Relaxed surfaces of Ga2ZnSe4 (P21/m)

Miller indices refer to the conventional cell with roughly a = 6.7 Å, b = 3.9 Å, c = 12.8 Å, beta = 89.9°. A slab's termination, or an adsorbate's site, needn't be the most stable one. Unless it was free, the lattice is the bulk crystal's, which may come from another functional.

A (001) slab (4 Ga, 8 Se and 2 Zn atoms), relaxed in r2SCAN+rVV10:
14
Lattice="3.8275 0 0 0 6.6577 0 0 0 23.5263" pbc="T T F"
Se 0.957 2.793 7.026
Se 2.871 6.106 6.968
Zn 0.957 0.526 7.938
Ga 2.871 3.949 7.931
Se 0.957 0.586 10.394
Se 2.871 3.895 10.395
Ga 2.871 1.614 11.771
Ga 0.957 5.072 11.756
Se 0.957 2.791 13.131
Se 2.871 6.1 13.133
Ga 0.957 2.738 15.595
Zn 2.871 6.16 15.588
Se 2.871 3.894 16.5
Se 0.957 0.58 16.558
